Relaxed structures: Hf2Pt2ZnHg

Biaxial strain was applied to Hf2Pt2ZnHg in the (001) plane. Positive strain is tensile. Indices refer to the conventional cell of the ordered crystal (C2/m). The atoms and the rest of the lattice relaxed, so that the only stress is the imposed one.

Hf2Pt2ZnHg (C2/m), relaxed in PBEsol (our DFT code):
{"group": "C2/m", "cell": {"a": 8.847, "b": 4.397, "c": 5.439, "beta": 94.59}, "sites": [["Hf", "4i", 0.1986, 0.5, 0.2412], ["Hg", "2a", 0, 0, 0], ["Pt", "4i", 0.1194, 0.5, 0.7216], ["Zn", "2c", 0, 0, 0.5]]}

Hf2Pt2ZnHg (C2/m), relaxed in TM (VASP):
{"group": "C2/m", "cell": {"a": 8.802, "b": 4.414, "c": 5.437, "beta": 94.61}, "sites": [["Hf", "4i", 0.198, 0.5, 0.242], ["Hg", "2a", 0, 0, 0], ["Pt", "4i", 0.1196, 0.5, 0.7221], ["Zn", "2c", 0, 0, 0.5]]}

Hf2Pt2ZnHg (C2/m), relaxed in r2SCAN+SOC (our DFT code):
{"group": "C2/m", "cell": {"a": 8.997, "b": 4.382, "c": 5.44, "beta": 94.44}, "sites": [["Hf", "4i", 0.2005, 0.5, 0.2415], ["Hg", "2a", 0, 0, 0], ["Pt", "4i", 0.1176, 0.5, 0.7209], ["Zn", "2c", 0, 0, 0.5]]}

Hf2Pt2ZnHg (C2/m), relaxed in HSE06 (our DFT code):
{"group": "C2/m", "cell": {"a": 8.947, "b": 4.427, "c": 5.463, "beta": 94.15}, "sites": [["Hf", "4i", 0.1988, 0.5, 0.2418], ["Hg", "2a", 0, 0, 0], ["Pt", "4i", 0.1184, 0.5, 0.7227], ["Zn", "2c", 0, 0, 0.5]]}

Hf2Pt2ZnHg (C2/m), relaxed in LDA (SIESTA):
{"group": "C2/m", "cell": {"a": 8.482, "b": 4.426, "c": 5.423, "beta": 94.87}, "sites": [["Hf", "4i", 0.1929, 0.5, 0.2383], ["Hg", "2a", 0, 0, 0], ["Pt", "4i", 0.1273, 0.5, 0.7223], ["Zn", "2c", 0, 0, 0.5]]}

Hf2Pt2ZnHg (C2/m), -0.8% biaxial strain in the (001) plane, relaxed in r2SCAN (our DFT code):
{"group": "C2/m", "cell": {"a": 8.857, "b": 4.379, "c": 5.506, "beta": 94.52}, "sites": [["Hf", "4i", 0.1977, 0.5, 0.2413], ["Hg", "2a", 0, 0, 0], ["Pt", "4i", 0.1202, 0.5, 0.7207], ["Zn", "2c", 0, 0, 0.5]]}

Hf2Pt2ZnHg (C2/m), -0.8% biaxial strain in the (001) plane, relaxed in PBEsol (our DFT code):
{"group": "C2/m", "cell": {"a": 8.776, "b": 4.362, "c": 5.48, "beta": 94.58}, "sites": [["Hf", "4i", 0.1973, 0.5, 0.2409], ["Hg", "2a", 0, 0, 0], ["Pt", "4i", 0.1201, 0.5, 0.7211], ["Zn", "2c", 0, 0, 0.5]]}

Hf2Pt2ZnHg (C2/m), -0.8% biaxial strain in the (001) plane, relaxed in HSE06 (our DFT code):
{"group": "C2/m", "cell": {"a": 8.875, "b": 4.391, "c": 5.505, "beta": 94.21}, "sites": [["Hf", "4i", 0.1976, 0.5, 0.2408], ["Hg", "2a", 0, 0, 0], ["Pt", "4i", 0.1191, 0.5, 0.7219], ["Zn", "2c", 0, 0, 0.5]]}

Hf2Pt2ZnHg (C2/m), +0.8% biaxial strain in the (001) plane, relaxed in r2SCAN (our DFT code):
{"group": "C2/m", "cell": {"a": 9.0, "b": 4.449, "c": 5.423, "beta": 94.47}, "sites": [["Hf", "4i", 0.2002, 0.5, 0.242], ["Hg", "2a", 0, 0, 0], ["Pt", "4i", 0.119, 0.5, 0.722], ["Zn", "2c", 0, 0, 0.5]]}

Hf2Pt2ZnHg (C2/m), +0.8% biaxial strain in the (001) plane, relaxed in PBEsol (our DFT code):
{"group": "C2/m", "cell": {"a": 8.917, "b": 4.433, "c": 5.398, "beta": 94.54}, "sites": [["Hf", "4i", 0.1999, 0.5, 0.2418], ["Hg", "2a", 0, 0, 0], ["Pt", "4i", 0.1187, 0.5, 0.7223], ["Zn", "2c", 0, 0, 0.5]]}

Hf2Pt2ZnHg (C2/m), +0.8% biaxial strain in the (001) plane, relaxed in HSE06 (our DFT code):
{"group": "C2/m", "cell": {"a": 9.018, "b": 4.462, "c": 5.424, "beta": 94.1}, "sites": [["Hf", "4i", 0.1999, 0.5, 0.2425], ["Hg", "2a", 0, 0, 0], ["Pt", "4i", 0.1178, 0.5, 0.7233], ["Zn", "2c", 0, 0, 0.5]]}

Hf2Pt2ZnHg (C2/m), +1.6% biaxial strain in the (001) plane, relaxed in r2SCAN (our DFT code):
{"group": "C2/m", "cell": {"a": 9.071, "b": 4.485, "c": 5.381, "beta": 94.41}, "sites": [["Hf", "4i", 0.2017, 0.5, 0.2425], ["Hg", "2a", 0, 0, 0], ["Pt", "4i", 0.1183, 0.5, 0.7226], ["Zn", "2c", 0, 0, 0.5]]}

Hf2Pt2ZnHg (C2/m), +1.6% biaxial strain in the (001) plane, relaxed in PBEsol (our DFT code):
{"group": "C2/m", "cell": {"a": 8.988, "b": 4.468, "c": 5.357, "beta": 94.47}, "sites": [["Hf", "4i", 0.2012, 0.5, 0.2424], ["Hg", "2a", 0, 0, 0], ["Pt", "4i", 0.1179, 0.5, 0.7231], ["Zn", "2c", 0, 0, 0.5]]}

Hf2Pt2ZnHg (C2/m), +1.6% biaxial strain in the (001) plane, relaxed in TM (VASP):
{"group": "C2/m", "cell": {"a": 8.958, "b": 4.482, "c": 5.355, "beta": 94.52}, "sites": [["Hf", "4i", 0.2008, 0.5, 0.2435], ["Hg", "2a", 0, 0, 0], ["Pt", "4i", 0.1176, 0.5, 0.7237], ["Zn", "2c", 0, 0, 0.5]]}

Hf2Pt2ZnHg (C2/m), +1.6% biaxial strain in the (001) plane, relaxed in r2SCAN+SOC (our DFT code):
{"group": "C2/m", "cell": {"a": 9.144, "b": 4.452, "c": 5.357, "beta": 94.32}, "sites": [["Hf", "4i", 0.2033, 0.5, 0.2421], ["Hg", "2a", 0, 0, 0], ["Pt", "4i", 0.1165, 0.5, 0.7221], ["Zn", "2c", 0, 0, 0.5]]}

Hf2Pt2ZnHg (C2/m), +1.6% biaxial strain in the (001) plane, relaxed in HSE06 (our DFT code):
{"group": "C2/m", "cell": {"a": 9.09, "b": 4.498, "c": 5.385, "beta": 94.04}, "sites": [["Hf", "4i", 0.2012, 0.5, 0.243], ["Hg", "2a", 0, 0, 0], ["Pt", "4i", 0.1172, 0.5, 0.7239], ["Zn", "2c", 0, 0, 0.5]]}

Hf2Pt2ZnHg (C2/m), +1.6% biaxial strain in the (001) plane, relaxed in LDA (SIESTA):
{"group": "C2/m", "cell": {"a": 8.619, "b": 4.497, "c": 5.354, "beta": 94.95}, "sites": [["Hf", "4i", 0.1953, 0.5, 0.2392], ["Hg", "2a", 0, 0, 0], ["Pt", "4i", 0.1254, 0.5, 0.7233], ["Zn", "2c", 0, 0, 0.5]]}

Hf2Pt2ZnHg (C2/m), +1.6% biaxial strain in the (001) plane, other dimensions held, relaxed in r2SCAN (our DFT code):
{"group": "C2/m", "cell": {"a": 9.071, "b": 4.485, "c": 5.466, "beta": 94.61}, "sites": [["Hf", "4i", 0.2005, 0.5, 0.2422], ["Hg", "2a", 0, 0, 0], ["Pt", "4i", 0.1194, 0.5, 0.7216], ["Zn", "2c", 0, 0, 0.5]]}

Hf2Pt2ZnHg (C2/m), +1.6% biaxial strain in the (001) plane, other dimensions held, relaxed in PBEsol (our DFT code):
{"group": "C2/m", "cell": {"a": 8.988, "b": 4.468, "c": 5.439, "beta": 94.65}, "sites": [["Hf", "4i", 0.2001, 0.5, 0.242], ["Hg", "2a", 0, 0, 0], ["Pt", "4i", 0.119, 0.5, 0.722], ["Zn", "2c", 0, 0, 0.5]]}

Hf2Pt2ZnHg (C2/m), +1.6% biaxial strain in the (001) plane, other dimensions held, relaxed in HSE06 (our DFT code):
{"group": "C2/m", "cell": {"a": 9.09, "b": 4.498, "c": 5.464, "beta": 94.26}, "sites": [["Hf", "4i", 0.2002, 0.5, 0.2426], ["Hg", "2a", 0, 0, 0], ["Pt", "4i", 0.1181, 0.5, 0.723], ["Zn", "2c", 0, 0, 0.5]]}
